Relaxed structures from a DFT study of these cases:
- the reaction Hf* + Cl* + H(Me2amd)(g) → Hf(Me2amd)* + HCl(g) (Me2amd = N,N'-dimethylacetamidinate) at a top Hf atom (originally bonded to 4 O and 3 Cl) on chlorinated monoclinic HfO2(-111), with 9.2 Cl per nm²
- the reaction Hf(Me2amd)* + 3 Cl* → Hf vacancy + HfCl3(Me2amd)(g) (Me2amd = N,N'-dimethylacetamidinate) at a top Hf atom (originally bonded to 4 O and 3 Cl) on chlorinated monoclinic HfO2(-111), with 9.2 Cl per nm²
- the reaction Hf* + 4 Cl* → Hf vacancy + HfCl4(g) at a top Hf atom (originally bonded to 4 O and 3 Cl) on chlorinated monoclinic HfO2(-111), with 9.2 Cl per nm²
- the reaction Hf* + 4 Cl* + H(Me2amd)(g) → Hf vacancy + HfCl3(Me2amd)(g) + HCl(g) (Me2amd = N,N'-dimethylacetamidinate) at a top Hf atom (originally bonded to 4 O and 3 Cl) on chlorinated monoclinic HfO2(-111), with 9.2 Cl per nm²
- a top Hf atom (originally bonded to 4 O and 3 Cl) carrying 1 Me2amd (the surface has 1 Cl fewer; Me2amd = N,N'-dimethylacetamidinate) on chlorinated monoclinic HfO2(-111), with 9.2 Cl per nm²

They can include metastable forms and reference structures, such as a clean host or a free molecule. Learned potentials proposed many of the starting structures, and made any amorphous part.

A slab (C4Cl23H9Hf36N2O60), relaxed in r2SCAN+rVV10 with the first 42 atoms held:
134
Lattice="11.8704 0 0 -4.9449 11.0328 0 0 0 30" pbc="T T F"
Cl 4.511 2.11 6
Cl -1.092 5.788 6.001
Cl 5.171 9.465 6
Cl -0.351 2.509 6.469
Cl 5.913 6.187 6.468
Cl 0.31 9.863 6.469
Cl 7.944 3.608 6.684
Cl 2.34 7.286 6.684
Cl -3.265 10.963 6.684
Cl 7.888 0.628 6.99
Cl 2.283 4.305 6.99
Cl -3.322 7.982 6.99
O 10.39 0.469 8.192
Hf 9.594 2.335 8.177
O 4.785 4.146 8.191
Hf 3.989 6.012 8.177
O -0.821 7.824 8.192
Hf -1.616 9.69 8.177
Hf 3.752 2.41 8.281
Hf -1.853 6.087 8.281
Hf 4.413 9.765 8.281
O 4.139 0.48 8.472
O -1.466 4.158 8.473
O 4.799 7.835 8.473
Hf 6.124 0.074 8.667
Hf 0.519 3.752 8.666
Hf 6.784 7.429 8.666
O 1.78 2.051 8.759
O 8.045 5.729 8.76
O 2.44 9.406 8.759
Hf 0.452 0.42 8.874
Hf 6.717 4.098 8.874
Hf 1.112 7.775 8.874
O 5.896 2.092 9.122
O 0.29 5.77 9.121
O 6.556 9.447 9.121
O -0.585 2.196 9.509
O 5.681 5.873 9.509
O 0.076 9.551 9.509
O 8.383 2.891 9.671
O 2.777 6.569 9.671
O -2.828 10.246 9.671
O 3.771 2.918 10.383
O -1.839 6.611 10.384
O 4.433 10.286 10.403
O 6.631 0.208 10.742
O 1.015 3.852 10.73
O 7.295 7.558 10.763
O 0.234 0.294 10.993
O 6.504 3.953 11.005
O 0.888 7.661 10.983
Hf 5.451 2.049 11.303
Hf -0.173 5.709 11.262
Hf 6.111 9.374 11.29
O 4.87 7.77 11.433
O 4.195 0.424 11.453
O -1.408 4.081 11.471
Hf -0.263 2.316 11.626
Hf 2.944 7.197 11.639
Hf 0.384 9.685 11.614
Hf 8.535 3.465 11.679
Hf 5.998 5.99 11.689
Hf -2.672 10.847 11.66
O -1.542 9.061 11.847
O 9.686 1.677 11.851
O 4.041 5.385 11.854
Hf 8.432 0.05 11.983
Hf 2.846 3.741 11.954
Hf -2.78 7.406 11.979
O 1.761 1.834 12.313
O 8.102 5.477 12.258
O 2.401 9.227 12.263
O 1.607 5.573 12.437
O -3.962 9.29 12.511
O 7.234 1.865 12.563
O 4.519 2.886 12.897
O -1.07 6.542 12.892
O 5.121 10.114 12.936
O 6.119 6.332 13.634
O -0.104 2.905 13.664
O 3.111 7.313 13.663
O 0.521 10.254 13.659
O 8.788 3.545 13.782
O -2.342 10.984 13.77
O 2.462 3.764 14.131
O -3.236 7.367 14.135
O 3.058 10.961 14.211
Hf 1.542 1.694 14.428
Hf 7.706 5.356 14.387
Hf 2.081 5.785 14.41
Hf 2.208 9.021 14.388
O 0.193 0.074 14.519
Hf -3.465 9.4 14.529
Hf 7.707 1.986 14.607
O 6.414 3.704 14.629
O 0.848 7.432 14.661
O 9.712 1.551 14.827
O -1.502 8.992 14.873
Hf -1.167 7.028 14.995
Hf 5.12 10.629 15.002
Hf -1.398 3.421 15.131
Hf 4.419 3.52 15.073
O -2.182 5.286 15.126
O 3.476 1.72 15.153
Hf -0.689 10.836 15.155
O 3.853 5.565 15.411
O 3.975 8.795 15.465
Cl 0.409 5.091 16.142
Cl 6.703 8.825 16.191
Cl 5.985 1.42 16.306
Hf 4.667 7.164 16.413
Cl 0.318 2.17 16.62
Cl 1.014 9.517 16.625
Cl 6.8 5.795 16.735
Cl -2.599 10.659 16.839
Cl 8.643 3.156 16.87
Cl -1.738 7.302 17.353
Cl 4.572 10.992 17.365
Cl 3.996 3.601 17.486
H 1.149 7.057 17.632
N 3.219 7.134 17.981
C 1.882 6.729 18.363
N 5.282 7.749 18.433
H 1.828 5.642 18.465
H 7.328 7.898 18.737
C 4.057 7.655 18.899
C 6.404 8.27 19.182
H 6.429 9.364 19.158
H 1.587 7.179 19.31
H 6.381 7.932 20.219
H 2.766 8.755 20.175
C 3.627 8.09 20.258
H 4.427 8.619 20.766
H 3.327 7.231 20.861

A slab (C4Cl23H9Hf36N2O60), relaxed in r2SCAN+rVV10 with the first 42 atoms held:
134
Lattice="11.8704 0 0 -4.9449 11.0328 0 0 0 30" pbc="T T F"
Cl 4.511 2.11 6
Cl -1.092 5.788 6.001
Cl 5.171 9.465 6
Cl -0.351 2.509 6.469
Cl 5.913 6.187 6.468
Cl 0.31 9.863 6.469
Cl 7.944 3.608 6.684
Cl 2.34 7.286 6.684
Cl -3.265 10.963 6.684
Cl 7.888 0.628 6.99
Cl 2.283 4.305 6.99
Cl -3.322 7.982 6.99
O 10.39 0.469 8.192
Hf 9.594 2.335 8.177
O 4.785 4.146 8.191
Hf 3.989 6.012 8.177
O -0.821 7.824 8.192
Hf -1.616 9.69 8.177
Hf 3.752 2.41 8.281
Hf -1.853 6.087 8.281
Hf 4.413 9.765 8.281
O 4.139 0.48 8.472
O -1.466 4.158 8.473
O 4.799 7.835 8.473
Hf 6.124 0.074 8.667
Hf 0.519 3.752 8.666
Hf 6.784 7.429 8.666
O 1.78 2.051 8.759
O 8.045 5.729 8.76
O 2.44 9.406 8.759
Hf 0.452 0.42 8.874
Hf 6.717 4.098 8.874
Hf 1.112 7.775 8.874
O 5.896 2.092 9.122
O 0.29 5.77 9.121
O 6.556 9.447 9.121
O -0.585 2.196 9.509
O 5.681 5.873 9.509
O 0.076 9.551 9.509
O 8.383 2.891 9.671
O 2.777 6.569 9.671
O -2.828 10.246 9.671
O 3.768 2.916 10.391
O -1.844 6.616 10.36
O 4.416 10.269 10.395
O 1.015 3.859 10.737
O 6.632 0.187 10.752
O 7.275 7.557 10.752
O 0.229 0.294 10.978
O 6.489 3.959 10.996
O 0.894 7.655 10.985
Hf 5.446 2.032 11.294
Hf -0.173 5.709 11.259
Hf 6.102 9.392 11.277
O 4.2 0.411 11.445
O -1.42 4.084 11.441
O 4.863 7.764 11.471
Hf -0.28 2.313 11.613
Hf 0.4 9.668 11.639
Hf -2.673 10.847 11.65
Hf 8.526 3.469 11.659
Hf 5.98 6.002 11.666
Hf 2.927 7.172 11.68
O 9.666 1.684 11.819
O -1.533 9.061 11.838
O 4.065 5.364 11.853
Hf -2.78 7.432 11.947
Hf 8.426 0.044 11.995
Hf 2.828 3.735 11.968
O 1.755 1.827 12.277
O 8.023 5.509 12.25
O 2.427 9.174 12.322
O 7.237 1.889 12.542
O 1.62 5.581 12.464
O -3.963 9.293 12.499
O -1.134 6.508 12.837
O 4.507 2.835 12.907
O 5.165 10.201 12.886
O -0.121 2.896 13.637
O 0.55 10.292 13.644
O 8.84 3.561 13.744
O 6.09 6.482 13.747
O 3.236 7.235 13.747
O -2.349 10.998 13.749
O 2.379 3.696 14.117
O -3.22 7.381 14.098
O 3.043 10.991 14.187
Hf 1.544 1.704 14.39
Hf 7.834 5.358 14.358
O 0.79 7.451 14.352
O 0.217 0.076 14.487
Hf 2.072 5.731 14.487
Hf 2.234 8.991 14.469
Hf -3.472 9.403 14.538
Hf 7.742 2.003 14.577
O 6.48 3.749 14.573
O 9.721 1.591 14.8
O -1.504 9.011 14.804
Hf -1.122 7.069 14.931
Hf 4.505 3.405 15.028
O 4.019 5.304 14.991
Hf 5.17 10.682 14.975
Hf -1.359 3.429 15.131
O -2.096 5.296 15.059
O 4.202 8.902 15.132
Hf -0.696 10.842 15.107
O 3.425 1.698 15.23
Hf 4.936 7.01 15.421
Cl 0.398 5.07 16.2
Cl 5.987 1.505 16.271
Cl 6.71 8.898 16.284
Cl 0.316 2.123 16.614
Cl 7.222 5.996 16.584
Cl 2.506 7.224 16.578
Cl 0.87 9.629 16.615
Cl -2.589 10.59 16.834
Cl 8.682 3.178 16.861
N 4.23 3.848 17.233
Cl -1.59 7.333 17.301
Cl 4.386 10.959 17.291
H 3.232 2.007 17.39
N 4.745 6.141 17.495
H 4.719 8.201 17.915
C 3.73 2.717 18.037
C 4.53 4.937 17.988
C 4.912 7.254 18.429
H 4.524 2.18 18.567
H 2.991 3.045 18.77
H 5.928 7.303 18.834
H 4.195 7.219 19.25
C 4.639 4.773 19.487
H 4.943 3.766 19.753
H 5.372 5.463 19.894
H 3.684 4.971 19.982

A slab (C4Cl23H9Hf36N2O60), relaxed in r2SCAN+rVV10 with the first 42 atoms held:
134
Lattice="11.8704 0 0 -4.9449 11.0328 0 0 0 30" pbc="T T F"
Cl 4.511 2.11 6
Cl -1.092 5.788 6.001
Cl 5.171 9.465 6
Cl -0.351 2.509 6.469
Cl 5.913 6.187 6.468
Cl 0.31 9.863 6.469
Cl 7.944 3.608 6.684
Cl 2.34 7.286 6.684
Cl -3.265 10.963 6.684
Cl 7.888 0.628 6.99
Cl 2.283 4.305 6.99
Cl -3.322 7.982 6.99
O 10.39 0.469 8.192
Hf 9.594 2.335 8.177
O 4.785 4.146 8.191
Hf 3.989 6.012 8.177
O -0.821 7.824 8.192
Hf -1.616 9.69 8.177
Hf 3.752 2.41 8.281
Hf -1.853 6.087 8.281
Hf 4.413 9.765 8.281
O 4.139 0.48 8.472
O -1.466 4.158 8.473
O 4.799 7.835 8.473
Hf 6.124 0.074 8.667
Hf 0.519 3.752 8.666
Hf 6.784 7.429 8.666
O 1.78 2.051 8.759
O 8.045 5.729 8.76
O 2.44 9.406 8.759
Hf 0.452 0.42 8.874
Hf 6.717 4.098 8.874
Hf 1.112 7.775 8.874
O 5.896 2.092 9.122
O 0.29 5.77 9.121
O 6.556 9.447 9.121
O -0.585 2.196 9.509
O 5.681 5.873 9.509
O 0.076 9.551 9.509
O 8.383 2.891 9.671
O 2.777 6.569 9.671
O -2.828 10.246 9.671
O 3.764 2.923 10.382
O -1.846 6.6 10.367
O 4.424 10.276 10.398
O 6.635 0.192 10.746
O 1.011 3.86 10.738
O 7.278 7.544 10.76
O 0.229 0.298 10.978
O 6.495 3.967 10.995
O 0.891 7.652 10.983
Hf 5.45 2.039 11.283
Hf -0.164 5.705 11.263
Hf 6.099 9.39 11.288
O 4.204 0.416 11.428
O -1.42 4.083 11.45
O 4.856 7.767 11.463
Hf -0.278 2.311 11.618
Hf 0.393 9.675 11.622
Hf -2.669 10.859 11.639
Hf 8.523 3.473 11.666
Hf 5.98 6.013 11.69
Hf 2.925 7.162 11.675
O 9.669 1.684 11.849
O 4.065 5.37 11.85
O -1.534 9.057 11.834
Hf 8.437 0.05 11.995
Hf 2.826 3.74 11.96
Hf -2.775 7.417 11.951
O 1.75 1.837 12.28
O 8.016 5.489 12.303
O 2.421 9.18 12.293
O 7.235 1.894 12.528
O 1.626 5.583 12.469
O -3.953 9.298 12.47
O -1.111 6.51 12.847
O 4.498 2.845 12.884
O 5.173 10.191 12.908
O 0.555 10.284 13.64
O -0.157 2.862 13.656
O 6.099 6.552 13.742
O -2.317 10.994 13.722
O 8.857 3.522 13.76
O 3.227 7.259 13.755
O 2.382 3.694 14.12
O -3.203 7.377 14.088
O 3.059 11.027 14.165
Hf 1.561 1.692 14.397
Hf 7.773 5.37 14.404
O 0.82 7.439 14.425
Hf 2.196 9.014 14.397
O 0.227 0.089 14.502
O 6.467 3.73 14.514
Hf 2.106 5.715 14.515
Hf -3.427 9.41 14.473
Hf 7.725 2.009 14.569
O -1.468 9.004 14.812
Hf -1.13 7.054 14.939
Hf 4.492 3.404 14.99
O 4.077 5.329 14.953
Hf 5.189 10.666 15.046
O 9.673 1.567 15.09
Hf -1.381 3.444 15.134
O -2.167 5.311 15.058
O 4.109 8.969 15.136
Hf -0.68 10.83 15.14
O 3.47 1.662 15.151
Hf 4.864 7.146 15.446
Cl 6.843 8.788 16.123
Cl 0.307 5.092 16.163
Cl 6.018 1.477 16.288
Cl 0.41 2.194 16.61
Cl 6.729 5.855 16.64
Cl 0.991 9.556 16.607
Cl 2.592 6.882 16.699
Cl 8.567 3.39 16.843
Cl -2.554 10.627 16.833
N 4.754 10.428 17.245
Cl -1.739 7.322 17.282
H 10.084 1.437 17.41
Cl 3.902 3.648 17.361
N 4.796 8.077 17.641
C 9.69 0.643 18.018
C 4.575 9.326 18.029
H 8.684 0.947 18.321
H 4.885 6.067 18.265
C 4.733 7.053 18.692
H 10.323 0.583 18.907
H 3.765 7.009 19.195
H 5.51 7.218 19.443
C 4.121 9.544 19.456
H 3.579 10.474 19.575
H 3.471 8.738 19.779
H 4.974 9.565 20.14

A slab (C4Cl23H9Hf36N2O60), relaxed in r2SCAN+rVV10 with the first 42 atoms held:
134
Lattice="11.8704 0 0 -4.9449 11.0328 0 0 0 30" pbc="T T F"
Cl 4.511 2.11 6
Cl -1.092 5.788 6.001
Cl 5.171 9.465 6
Cl -0.351 2.509 6.469
Cl 5.913 6.187 6.468
Cl 0.31 9.863 6.469
Cl 7.944 3.608 6.684
Cl 2.34 7.286 6.684
Cl -3.265 10.963 6.684
Cl 7.888 0.628 6.99
Cl 2.283 4.305 6.99
Cl -3.322 7.982 6.99
O 10.39 0.469 8.192
Hf 9.594 2.335 8.177
O 4.785 4.146 8.191
Hf 3.989 6.012 8.177
O -0.821 7.824 8.192
Hf -1.616 9.69 8.177
Hf 3.752 2.41 8.281
Hf -1.853 6.087 8.281
Hf 4.413 9.765 8.281
O 4.139 0.48 8.472
O -1.466 4.158 8.473
O 4.799 7.835 8.473
Hf 6.124 0.074 8.667
Hf 0.519 3.752 8.666
Hf 6.784 7.429 8.666
O 1.78 2.051 8.759
O 8.045 5.729 8.76
O 2.44 9.406 8.759
Hf 0.452 0.42 8.874
Hf 6.717 4.098 8.874
Hf 1.112 7.775 8.874
O 5.896 2.092 9.122
O 0.29 5.77 9.121
O 6.556 9.447 9.121
O -0.585 2.196 9.509
O 5.681 5.873 9.509
O 0.076 9.551 9.509
O 8.383 2.891 9.671
O 2.777 6.569 9.671
O -2.828 10.246 9.671
O 3.75 2.94 10.397
O -1.83 6.603 10.385
O 4.436 10.28 10.378
O 6.615 0.207 10.732
O 7.302 7.553 10.743
O 1.017 3.861 10.75
O 0.238 0.293 10.995
O 6.502 3.956 10.996
O 0.882 7.65 10.987
Hf 6.134 9.347 11.242
Hf 5.414 2.07 11.296
Hf -0.15 5.711 11.289
O 4.864 7.776 11.428
O 4.184 0.425 11.459
O -1.397 4.068 11.484
Hf -0.265 2.312 11.641
Hf 0.372 9.675 11.614
Hf 8.54 3.458 11.669
Hf 5.996 5.991 11.673
Hf 2.929 7.177 11.678
Hf -2.683 10.844 11.672
O -1.549 9.06 11.842
Hf 8.38 0.055 11.915
O 9.681 1.654 11.864
O 4.048 5.391 11.857
Hf 2.821 3.779 11.994
Hf -2.776 7.398 11.975
O 8.128 5.45 12.244
O 1.759 1.848 12.338
O 2.397 9.217 12.251
O 7.216 1.886 12.528
O 1.616 5.591 12.519
O -3.974 9.273 12.519
O 4.516 2.913 12.904
O -1.097 6.535 12.883
O 5.135 10.127 12.864
O 6.185 6.394 13.578
O 0.53 10.272 13.642
O -0.16 2.818 13.707
O 3.141 7.348 13.714
O 8.834 3.467 13.788
O -2.362 10.964 13.773
O -3.237 7.371 14.147
O 3.058 10.983 14.091
O 2.452 3.797 14.182
Hf 1.549 1.692 14.443
Hf 7.719 5.363 14.357
Hf 2.194 9.024 14.394
O 0.201 0.051 14.475
Hf 7.695 1.973 14.566
O 6.456 3.714 14.609
Hf 2.182 5.823 14.596
O 0.821 7.444 14.584
Hf -3.46 9.375 14.563
Hf 5.141 10.579 14.775
O -1.497 8.989 14.851
Hf 4.458 3.543 15.044
Hf -1.153 7.014 14.982
O 9.642 1.451 15.1
O 3.492 1.716 15.115
O -2.197 5.266 15.092
Hf -0.691 10.843 15.13
Hf -1.429 3.389 15.183
O 4.096 5.561 15.287
O 4.011 8.974 15.44
Cl 0.305 5.008 16.123
Cl 6.012 1.44 16.297
Cl 6.654 9.039 16.375
Hf 4.679 7.258 16.557
Cl 0.941 9.549 16.609
Cl 0.296 2.089 16.662
Cl 6.885 5.945 16.65
Cl -2.57 10.668 16.838
Cl 8.643 3.195 16.968
Cl 2.365 6.817 17.126
Cl -1.739 7.31 17.327
Cl 3.93 3.578 17.436
H 3.332 10.614 17.46
H 5.026 10.881 17.942
N 4.302 8.89 18.09
C 4.107 10.312 18.166
N 5.088 6.936 18.648
H 5.643 4.97 19.006
C 4.855 8.188 19.056
H 3.772 10.635 19.155
C 5.663 5.928 19.516
H 6.702 6.158 19.775
H 5.878 9.594 20.276
H 5.079 5.826 20.435
C 5.216 8.733 20.397
H 4.319 9.086 20.911
H 5.711 7.993 21.018

A slab (C4Cl23H9Hf36N2O60), relaxed in r2SCAN+rVV10 with the first 42 atoms held:
134
Lattice="11.8704 0 0 -4.9449 11.0328 0 0 0 30" pbc="T T F"
Cl 4.511 2.11 6
Cl -1.092 5.788 6.001
Cl 5.171 9.465 6
Cl -0.351 2.509 6.469
Cl 5.913 6.187 6.468
Cl 0.31 9.863 6.469
Cl 7.944 3.608 6.684
Cl 2.34 7.286 6.684
Cl -3.265 10.963 6.684
Cl 7.888 0.628 6.99
Cl 2.283 4.305 6.99
Cl -3.322 7.982 6.99
O 10.39 0.469 8.192
Hf 9.594 2.335 8.177
O 4.785 4.146 8.191
Hf 3.989 6.012 8.177
O -0.821 7.824 8.192
Hf -1.616 9.69 8.177
Hf 3.752 2.41 8.281
Hf -1.853 6.087 8.281
Hf 4.413 9.765 8.281
O 4.139 0.48 8.472
O -1.466 4.158 8.473
O 4.799 7.835 8.473
Hf 6.124 0.074 8.667
Hf 0.519 3.752 8.666
Hf 6.784 7.429 8.666
O 1.78 2.051 8.759
O 8.045 5.729 8.76
O 2.44 9.406 8.759
Hf 0.452 0.42 8.874
Hf 6.717 4.098 8.874
Hf 1.112 7.775 8.874
O 5.896 2.092 9.122
O 0.29 5.77 9.121
O 6.556 9.447 9.121
O -0.585 2.196 9.509
O 5.681 5.873 9.509
O 0.076 9.551 9.509
O 8.383 2.891 9.671
O 2.777 6.569 9.671
O -2.828 10.246 9.671
O 3.766 2.912 10.355
O -1.873 6.594 10.417
O 4.451 10.287 10.413
O 6.627 0.184 10.731
O 0.997 3.866 10.729
O 7.282 7.552 10.766
O 0.231 0.269 10.996
O 6.488 3.97 10.968
O 0.887 7.652 10.993
Hf 5.474 1.998 11.227
Hf -0.202 5.712 11.284
Hf 6.102 9.374 11.309
O 4.846 7.764 11.411
O 4.213 0.401 11.494
O -1.424 4.083 11.499
Hf -0.272 2.289 11.6
Hf 5.989 5.968 11.56
Hf 0.39 9.649 11.645
Hf 8.503 3.49 11.733
Hf 2.919 7.191 11.704
Hf -2.673 10.812 11.681
O 4.049 5.372 11.824
O -1.552 9.038 11.83
O 9.682 1.69 11.881
Hf 2.788 3.77 11.902
Hf 8.405 0.089 11.975
Hf -2.791 7.402 12.053
O 1.781 1.816 12.274
O 2.448 9.213 12.274
O 7.94 5.514 12.373
O 7.229 1.937 12.456
O 1.591 5.599 12.469
O -3.953 9.272 12.576
O 4.499 2.857 12.789
O -1.099 6.539 12.923
O 5.161 10.149 12.964
O -0.112 2.804 13.588
O 0.504 10.019 13.672
O 8.828 3.574 13.844
O 3.053 7.302 13.782
O -2.312 11.005 13.8
Cl 5.738 6.643 13.949
O 2.532 3.743 14.025
O 8.04 0.029 14.085
O -3.212 7.314 14.222
Hf 1.533 1.709 14.405
Hf 2.199 9.04 14.443
Hf 1.927 5.726 14.523
O 0.228 0.143 14.592
O 6.453 3.8 14.599
Hf 7.805 5.359 14.639
Hf 7.604 1.993 14.679
Hf 4.542 3.143 14.735
Hf -3.437 9.371 14.66
O 5.637 1.379 14.847
O -1.47 8.944 14.938
Hf -1.261 3.53 15.043
O 0.124 5.119 15.007
O 0.928 7.507 15.033
Hf 5.143 10.735 14.952
Hf -1.094 6.925 15.094
Hf -0.697 10.899 15.14
O 9.707 1.648 15.15
O 3.287 1.734 15.465
O -2.267 5.216 15.5
O 3.694 9.387 15.842
Cl 6.509 8.739 16.001
Cl 3.713 5.125 16.245
Cl 0.487 2.627 16.614
Cl 0.973 9.944 16.809
Cl 7.039 5.714 16.896
Cl -2.66 10.528 16.878
Cl 7.535 2.237 17.077
Cl -1.385 7.216 17.467
Cl 10.284 0.165 17.642
Hf 3.532 9.533 17.89
H 1.03 7.01 17.959
H 2.039 5.637 18.424
N 2.988 7.528 18.403
C 1.828 6.69 18.624
N 5.008 8.318 18.784
H 6.941 7.494 18.939
C 4.175 7.292 18.97
H 6.843 9.256 18.997
H 5.415 5.61 19.252
C 6.356 8.337 19.314
H 1.453 6.784 19.648
C 4.547 6.072 19.73
Cl 2.533 10.633 19.717
H 3.734 5.354 19.776
H 6.348 8.31 20.408
H 4.846 6.346 20.745

A slab (C4Cl23H9Hf36N2O60), relaxed in r2SCAN+rVV10 with the first 42 atoms held:
134
Lattice="11.8704 0 0 -4.9449 11.0328 0 0 0 30" pbc="T T F"
Cl 4.511 2.11 6
Cl -1.092 5.788 6.001
Cl 5.171 9.465 6
Cl -0.351 2.509 6.469
Cl 5.913 6.187 6.468
Cl 0.31 9.863 6.469
Cl 7.944 3.608 6.684
Cl 2.34 7.286 6.684
Cl -3.265 10.963 6.684
Cl 7.888 0.628 6.99
Cl 2.283 4.305 6.99
Cl -3.322 7.982 6.99
O 10.39 0.469 8.192
Hf 9.594 2.335 8.177
O 4.785 4.146 8.191
Hf 3.989 6.012 8.177
O -0.821 7.824 8.192
Hf -1.616 9.69 8.177
Hf 3.752 2.41 8.281
Hf -1.853 6.087 8.281
Hf 4.413 9.765 8.281
O 4.139 0.48 8.472
O -1.466 4.158 8.473
O 4.799 7.835 8.473
Hf 6.124 0.074 8.667
Hf 0.519 3.752 8.666
Hf 6.784 7.429 8.666
O 1.78 2.051 8.759
O 8.045 5.729 8.76
O 2.44 9.406 8.759
Hf 0.452 0.42 8.874
Hf 6.717 4.098 8.874
Hf 1.112 7.775 8.874
O 5.896 2.092 9.122
O 0.29 5.77 9.121
O 6.556 9.447 9.121
O -0.585 2.196 9.509
O 5.681 5.873 9.509
O 0.076 9.551 9.509
O 8.383 2.891 9.671
O 2.777 6.569 9.671
O -2.828 10.246 9.671
O 3.766 2.912 10.355
O -1.873 6.594 10.417
O 4.451 10.288 10.413
O 6.627 0.184 10.731
O 0.997 3.866 10.729
O 7.282 7.552 10.766
O 0.231 0.269 10.997
O 6.488 3.97 10.968
O 0.887 7.652 10.993
Hf 5.474 1.998 11.227
Hf -0.202 5.712 11.284
Hf 6.103 9.374 11.309
O 4.847 7.764 11.411
O 4.213 0.401 11.494
O -1.424 4.083 11.499
Hf -0.272 2.289 11.599
Hf 5.989 5.968 11.56
Hf 0.39 9.649 11.645
Hf 8.503 3.491 11.733
Hf 2.919 7.191 11.704
Hf -2.673 10.812 11.681
O 4.049 5.372 11.824
O -1.552 9.038 11.83
O 9.682 1.69 11.882
Hf 2.788 3.77 11.901
Hf 8.405 0.089 11.975
Hf -2.791 7.402 12.053
O 1.782 1.817 12.274
O 2.448 9.213 12.274
O 7.94 5.514 12.373
O 7.229 1.937 12.456
O 1.591 5.599 12.469
O -3.953 9.272 12.576
O 4.5 2.858 12.789
O -1.1 6.538 12.923
O 5.161 10.148 12.964
O -0.112 2.804 13.587
O 0.504 10.019 13.672
O 8.828 3.574 13.845
O 3.055 7.302 13.782
O -2.312 11.005 13.801
O 2.533 3.743 14.025
Cl 5.737 6.642 13.95
O 8.041 0.029 14.084
O -3.213 7.314 14.222
Hf 1.533 1.709 14.405
Hf 2.2 9.04 14.442
Hf 1.928 5.725 14.523
O 0.228 0.144 14.591
O 6.454 3.799 14.603
Hf 7.805 5.359 14.64
Hf 7.604 1.993 14.68
Hf 4.541 3.143 14.736
Hf -3.437 9.371 14.661
O 5.636 1.378 14.845
O -1.47 8.944 14.938
Hf -1.26 3.531 15.042
O 0.124 5.119 15.006
O 0.928 7.507 15.029
Hf 5.143 10.736 14.951
Hf -1.094 6.926 15.094
Hf -0.696 10.899 15.14
O 9.706 1.649 15.151
O 3.287 1.734 15.466
O -2.267 5.217 15.5
O 3.695 9.388 15.842
Cl 6.508 8.74 16.002
Cl 3.708 5.122 16.249
Cl 0.488 2.628 16.612
Cl 0.973 9.941 16.807
Cl 7.042 5.715 16.898
Cl -2.661 10.527 16.878
Cl 7.528 2.223 17.08
Cl -1.365 7.213 17.469
Cl 10.284 0.169 17.643
H 1.134 6.862 17.757
Hf 3.532 9.54 17.889
N 2.994 7.527 18.392
H 2.084 5.626 18.586
C 1.83 6.687 18.574
N 5.005 8.328 18.788
H 6.946 7.52 18.93
C 4.176 7.295 18.967
H 6.831 9.279 19.017
H 5.416 5.61 19.227
C 6.353 8.35 19.319
H 1.3 6.936 19.498
C 4.563 6.077 19.725
Cl 2.524 10.626 19.719
H 3.752 5.359 19.8
H 6.346 8.306 20.412
H 4.889 6.358 20.728
